Relaxed structures: Fm-3m Pt(110) on Ia-3 Gd2O3(110)

8 cells of Pt(110) on 1 of Gd2O3(110), with [1-12] along [1-1-1]; the film is strained by −3.7% and −3.7% in the plane and +7.3% along its normal. The learned potential PET-MAD placed the film on the substrate, for up to three pairs of terminations. DFT then relaxed up to 6 Å on each side of the interface, with the rest of the substrate held and the rest of the film rigid, and the same atoms of each slab alone.

The interface (Gd40O60Pt72), relaxed in r2SCAN+rVV10:
172
Lattice="9.281 0 0 -3.0936 8.7502 0 0 0 44.8" pbc="T T F"
O 0.876 4.303 7.034
O 3.855 2.333 7.1
Gd 4.344 0.209 7.233
O 6.716 5.975 7.265
O 2.48 7.079 7.313
Gd 1.564 2.264 7.408
Gd 4.66 6.597 7.423
O 2.286 0.023 7.635
O -0.645 2.017 7.605
Gd -1.237 4.229 7.57
Gd 1.751 5.41 8.727
O 5.312 7.934 8.941
O 5.322 0.85 9.016
O 4.087 5.288 9.005
Gd -1.749 7.345 9.018
Gd 4.469 3.035 9.109
O 6.683 3.417 9.239
Gd 7.563 1.28 9.34
O 2.132 3.162 9.308
O -0.466 5.474 9.252
O 2.097 6.539 10.732
O -0.739 8.64 10.652
Gd 4.433 6.73 10.777
O -0.471 2.337 10.91
Gd 4.632 0 11.003
Gd -1.538 4.38 10.991
O 6.663 6.421 11.051
Gd 1.75 2.035 11.217
O 4.095 2.215 11.226
O 6.93 0.077 11.309
Gd -1.353 7.519 12.591
O 6.676 3.268 12.662
O 4.104 5.64 12.675
Gd 7.928 1.368 12.829
O -0.489 5.319 12.757
Gd 1.741 5.743 12.829
O 2.084 3.5 12.9
O 0.856 0.821 12.995
O 0.856 7.937 12.982
Gd 4.447 3.418 13.066
O 3.95 8.743 14.404
Gd 7.54 4.512 14.485
O -2.355 6.801 14.498
O 3.833 1.873 14.629
Gd 1.547 2.188 14.723
Gd 4.641 6.563 14.723
O -0.739 2.502 14.818
O 2.355 6.324 14.948
O 5.331 4.383 15.042
Gd 1.741 8.613 14.961
Gd 7.928 0.957 16.38
O 1.01 0.875 16.546
O 2.238 3.554 16.451
O -0.856 5.189 16.464
Gd 4.447 3.007 16.618
Gd -1.741 7.382 16.618
O 0.489 7.807 16.689
O 5.699 1.107 16.784
O 5.177 7.485 16.771
Gd 1.353 5.606 16.855
O 5.448 4.3 18.193
O 8.271 2.14 18.287
Gd 1.353 2.325 18.274
O 2.605 6.7 18.418
Gd 4.641 0 18.512
Gd -1.547 4.375 18.512
O 3.582 2.05 18.606
Gd 4.835 6.426 18.75
O -2.083 6.61 18.737
O 0.739 4.45 18.831
O 1.014 1.269 20.249
Gd 4.837 3.137 20.167
O 5.699 0.936 20.343
O 0.496 7.659 20.262
Gd 7.926 1.36 20.385
Gd 1.748 5.754 20.413
O 7.041 3.562 20.547
O 5.179 7.87 20.487
O 3.949 5.186 20.567
Gd -1.742 7.803 20.635
O 0.87 4.413 22.021
Gd 4.468 0.13 22.098
O 3.855 2.412 22.081
O 6.944 6.296 22.223
Gd 1.561 2.215 22.287
Gd 4.634 6.522 22.327
O 2.365 6.881 22.39
O 8.567 1.964 22.476
Gd -1.36 4.249 22.526
O 2.248 0.035 22.627
O 5.446 0.843 24.038
O 4.055 5.177 24.033
Gd 1.694 5.418 23.995
O 5.34 7.888 23.989
Gd 4.433 2.979 24.206
O 2.083 3.177 24.237
O 6.69 3.369 24.152
O -0.556 5.521 24.225
Gd -1.702 7.46 24.153
Gd 7.64 1.207 24.332
Pt 3.781 5.445 26.113
Pt 5.347 7.561 26.097
Pt 5.277 0.971 26.163
Pt 6.862 3.266 26.243
Pt 0.701 7.572 26.236
Pt 0.681 1.011 26.253
Pt 2.199 3.183 26.263
Pt -0.835 5.405 26.262
Pt 3.002 0.989 27.593
Pt 7.641 1.01 27.561
Pt -0.099 3.186 27.605
Pt 4.543 3.209 27.56
Pt 1.493 5.411 27.579
Pt 6.075 5.442 27.583
Pt -1.639 7.607 27.582
Pt 3.03 7.566 27.569
Pt 5.337 1.01 29
Pt 2.235 3.202 29.014
Pt 6.854 3.22 29.01
Pt -0.859 5.402 29.013
Pt 3.793 5.384 29.027
Pt 5.321 7.604 29.026
Pt 0.679 1.023 29.116
Pt 0.691 7.575 29.104
Pt 3.017 1.023 30.515
Pt 7.631 1.027 30.521
Pt -0.098 3.218 30.51
Pt 4.555 3.207 30.508
Pt 1.466 5.387 30.512
Pt 6.094 5.396 30.506
Pt -1.641 7.577 30.524
Pt 3.013 7.579 30.512
Pt 0.684 1.021 32.001
Pt 5.324 1.021 32.001
Pt 2.231 3.209 32.001
Pt 6.871 3.209 32.001
Pt -0.863 5.396 32.001
Pt 3.777 5.396 32.001
Pt 0.684 7.584 32.001
Pt 5.324 7.584 32.001
Pt 3.003 1.021 33.491
Pt 7.644 1.021 33.491
Pt -0.091 3.209 33.491
Pt 4.55 3.209 33.491
Pt 1.456 5.396 33.491
Pt 6.097 5.396 33.491
Pt -1.637 7.584 33.491
Pt 3.003 7.584 33.491
Pt 0.682 1.02 35
Pt 5.322 1.02 35
Pt 2.229 3.208 35
Pt 6.869 3.208 35
Pt -0.865 5.395 35
Pt 3.775 5.395 35
Pt 0.682 7.583 35
Pt 5.322 7.583 35
Pt 3.004 1.017 36.533
Pt 7.644 1.017 36.533
Pt -0.09 3.205 36.533
Pt 4.551 3.205 36.533
Pt 1.457 5.393 36.533
Pt 6.097 5.393 36.533
Pt -1.637 7.58 36.533
Pt 3.004 7.58 36.533
Pt 0.684 1.018 37.885
Pt 5.325 1.018 37.885
Pt 2.231 3.205 37.885
Pt 6.872 3.205 37.885
Pt -0.863 5.393 37.885
Pt 3.778 5.393 37.885
Pt 0.684 7.58 37.885
Pt 5.325 7.58 37.885

The strained slab of Fm-3m Pt(110) alone (Pt72), relaxed in r2SCAN+rVV10:
72
Lattice="9.281 0 0 -3.0936 8.7502 0 0 0 25.6" pbc="T T F"
Pt 0.694 1.04 6.988
Pt 5.335 1.04 6.988
Pt 2.241 3.228 6.988
Pt 6.881 3.228 6.988
Pt -0.853 5.416 6.988
Pt 3.788 5.416 6.988
Pt 0.694 7.603 6.988
Pt 5.335 7.603 6.988
Pt 3.014 1.04 8.329
Pt 7.655 1.04 8.329
Pt -0.079 3.228 8.329
Pt 4.561 3.228 8.329
Pt 1.467 5.415 8.329
Pt 6.108 5.415 8.329
Pt -1.626 7.603 8.329
Pt 3.014 7.603 8.329
Pt 0.694 1.04 9.862
Pt 5.334 1.04 9.862
Pt 2.241 3.228 9.862
Pt 6.881 3.228 9.862
Pt -0.853 5.415 9.862
Pt 3.788 5.415 9.862
Pt 0.694 7.603 9.862
Pt 5.334 7.603 9.862
Pt 3.014 1.04 11.324
Pt 7.655 1.04 11.324
Pt -0.079 3.228 11.324
Pt 4.561 3.228 11.324
Pt 1.467 5.415 11.324
Pt 6.108 5.415 11.324
Pt -1.626 7.603 11.324
Pt 3.014 7.603 11.324
Pt 0.694 1.041 12.801
Pt 5.335 1.041 12.801
Pt 2.241 3.229 12.801
Pt 6.881 3.229 12.801
Pt -0.853 5.416 12.801
Pt 3.788 5.416 12.801
Pt 0.694 7.604 12.801
Pt 5.335 7.604 12.801
Pt 3.013 1.041 14.291
Pt 7.654 1.041 14.291
Pt -0.08 3.228 14.291
Pt 4.56 3.228 14.291
Pt 1.466 5.416 14.291
Pt 6.107 5.416 14.291
Pt -1.627 7.603 14.291
Pt 3.013 7.603 14.291
Pt 0.692 1.04 15.8
Pt 5.333 1.04 15.8
Pt 2.239 3.228 15.8
Pt 6.879 3.228 15.8
Pt -0.855 5.415 15.8
Pt 3.786 5.415 15.8
Pt 0.692 7.603 15.8
Pt 5.333 7.603 15.8
Pt 3.014 1.037 17.333
Pt 7.655 1.037 17.333
Pt -0.08 3.225 17.333
Pt 4.561 3.225 17.333
Pt 1.467 5.412 17.333
Pt 6.108 5.412 17.333
Pt -1.626 7.6 17.333
Pt 3.014 7.6 17.333
Pt 0.695 1.037 18.685
Pt 5.335 1.037 18.685
Pt 2.241 3.225 18.685
Pt 6.882 3.225 18.685
Pt -0.852 5.412 18.685
Pt 3.788 5.412 18.685
Pt 0.695 7.6 18.685
Pt 5.335 7.6 18.685

The interface (Gd40O60Pt72), relaxed in r2SCAN+rVV10:
172
Lattice="9.281 0 0 -3.0936 8.7502 0 0 0 44.8" pbc="T T F"
O 5.227 0.868 7.088
O 5.501 8.121 7.127
Gd 1.771 5.185 7.159
O 3.972 5.198 7.206
O -0.416 5.6 7.318
Gd 4.447 2.975 7.354
O 2.098 3.131 7.431
Gd -1.784 7.336 7.358
Gd 7.387 1.198 7.51
O 6.569 3.303 7.493
Gd 4.451 6.703 8.706
O -0.764 8.646 8.686
O 2.084 6.516 8.828
Gd -1.507 4.33 8.943
O -0.491 2.303 8.979
Gd 1.518 8.736 9.008
O 6.686 6.398 9.114
Gd 1.705 2.024 9.287
O 6.862 0.111 9.352
O 4.056 2.179 9.354
O 4.108 5.671 10.728
Gd -1.333 7.495 10.71
O 6.68 3.291 10.751
O -0.475 5.331 10.839
Gd 7.919 1.392 10.916
Gd 1.743 5.739 10.925
O 2.074 3.516 10.987
O 0.865 0.794 11.088
Gd 4.456 3.443 11.147
O 0.834 7.917 11.072
O 3.95 8.743 12.436
Gd 7.54 4.512 12.518
O -2.355 6.801 12.531
O 3.833 1.873 12.661
Gd 1.547 2.188 12.756
Gd 4.641 6.563 12.756
O -0.739 2.502 12.85
O 2.355 6.324 12.981
Gd 1.741 8.613 12.993
O 5.331 4.383 13.075
Gd 7.928 0.957 14.413
O 2.238 3.554 14.484
O -0.856 5.189 14.497
O 1.01 0.875 14.579
Gd 4.447 3.007 14.65
Gd -1.741 7.382 14.65
O 0.489 7.807 14.722
O 5.699 1.107 14.816
O 5.177 7.485 14.803
Gd 1.353 5.606 14.888
O 5.448 4.3 16.225
O 8.271 2.14 16.32
Gd 1.353 2.325 16.307
Gd 4.641 0 16.545
Gd -1.547 4.375 16.545
O 2.605 6.7 16.45
O 3.582 2.05 16.639
Gd 4.835 6.426 16.782
O -2.083 6.61 16.77
O 0.739 4.45 16.864
Gd 4.835 3.144 18.201
O 1.01 1.265 18.286
O 0.489 7.643 18.273
O 5.699 0.943 18.367
Gd 7.928 1.368 18.439
Gd 1.741 5.743 18.439
O 5.177 7.875 18.511
O 7.043 3.562 18.592
O 3.95 5.196 18.605
Gd -1.741 7.794 18.677
O 0.85 4.381 20.018
Gd 4.435 0.14 20.096
O 3.837 2.431 20.104
Gd 1.55 2.199 20.309
O 6.937 6.256 20.258
Gd 4.643 6.555 20.335
O 2.355 6.884 20.43
O 8.547 1.944 20.552
Gd -1.348 4.238 20.571
O 2.233 0.019 20.679
Gd 1.737 5.35 22.015
O 5.266 0.808 22.095
O 4.086 5.253 22.144
O 5.329 7.874 22.088
Gd 4.454 3.034 22.226
O 2.07 3.127 22.333
O 6.701 3.415 22.317
Gd -1.728 7.388 22.272
Gd 7.497 1.18 22.425
O -0.497 5.455 22.406
O 2.091 6.586 23.86
Gd 4.484 6.64 23.902
O -0.827 8.745 23.903
O -0.548 2.208 23.962
Gd -1.504 4.344 24.097
O 6.697 6.333 24.083
Gd 4.607 0.008 24.151
O 6.886 0.012 24.249
O 4.003 2.239 24.228
Gd 1.68 2.148 24.269
Pt 2.33 6.317 25.947
Pt 8.444 2.101 26.084
Pt 0.733 4.262 26.149
Pt 6.882 6.467 26.135
Pt -0.821 8.596 26.078
Pt 5.38 4.282 26.18
Pt 3.884 2.11 26.272
Pt 3.847 8.649 26.254
Pt 1.501 2.085 27.519
Pt 3.02 4.288 27.549
Pt 7.71 4.274 27.517
Pt -0.024 6.425 27.474
Pt 4.568 6.428 27.517
Pt 1.504 8.581 27.485
Pt 6.165 8.647 27.529
Pt 6.179 2.104 27.564
Pt -0.797 8.63 28.921
Pt 3.834 2.071 28.98
Pt 8.482 2.071 28.977
Pt 0.72 4.262 29.04
Pt 5.366 4.269 29.044
Pt 6.913 6.447 28.952
Pt 2.255 6.458 28.971
Pt 3.822 8.633 28.961
Pt -0.051 6.459 30.447
Pt 6.156 8.629 30.442
Pt 1.511 2.058 30.461
Pt 6.152 2.062 30.461
Pt 3.042 4.266 30.465
Pt 7.69 4.263 30.464
Pt 4.592 6.46 30.455
Pt 1.503 8.63 30.452
Pt 3.825 2.072 31.943
Pt 8.466 2.072 31.943
Pt 0.732 4.259 31.943
Pt 5.372 4.259 31.943
Pt 2.278 6.447 31.943
Pt 6.919 6.447 31.943
Pt -0.815 8.634 31.943
Pt 3.825 8.634 31.943
Pt 1.504 2.071 33.433
Pt 6.145 2.071 33.433
Pt 3.051 4.259 33.433
Pt 7.691 4.259 33.433
Pt -0.043 6.447 33.433
Pt 4.598 6.447 33.433
Pt 1.504 8.634 33.433
Pt 6.145 8.634 33.433
Pt 3.823 2.071 34.942
Pt 8.464 2.071 34.942
Pt 0.73 4.258 34.942
Pt 5.37 4.258 34.942
Pt 2.276 6.446 34.942
Pt 6.917 6.446 34.942
Pt -0.817 8.633 34.942
Pt 3.823 8.633 34.942
Pt 1.505 2.068 36.475
Pt 6.145 2.068 36.475
Pt 3.052 4.255 36.475
Pt 7.692 4.255 36.475
Pt -0.042 6.443 36.475
Pt 4.599 6.443 36.475
Pt 1.505 8.63 36.475
Pt 6.145 8.63 36.475
Pt 3.826 2.068 37.827
Pt 8.466 2.068 37.827
Pt 0.732 4.255 37.827
Pt 5.373 4.255 37.827
Pt 2.279 6.443 37.827
Pt 6.92 6.443 37.827
Pt -0.815 8.63 37.827
Pt 3.826 8.63 37.827
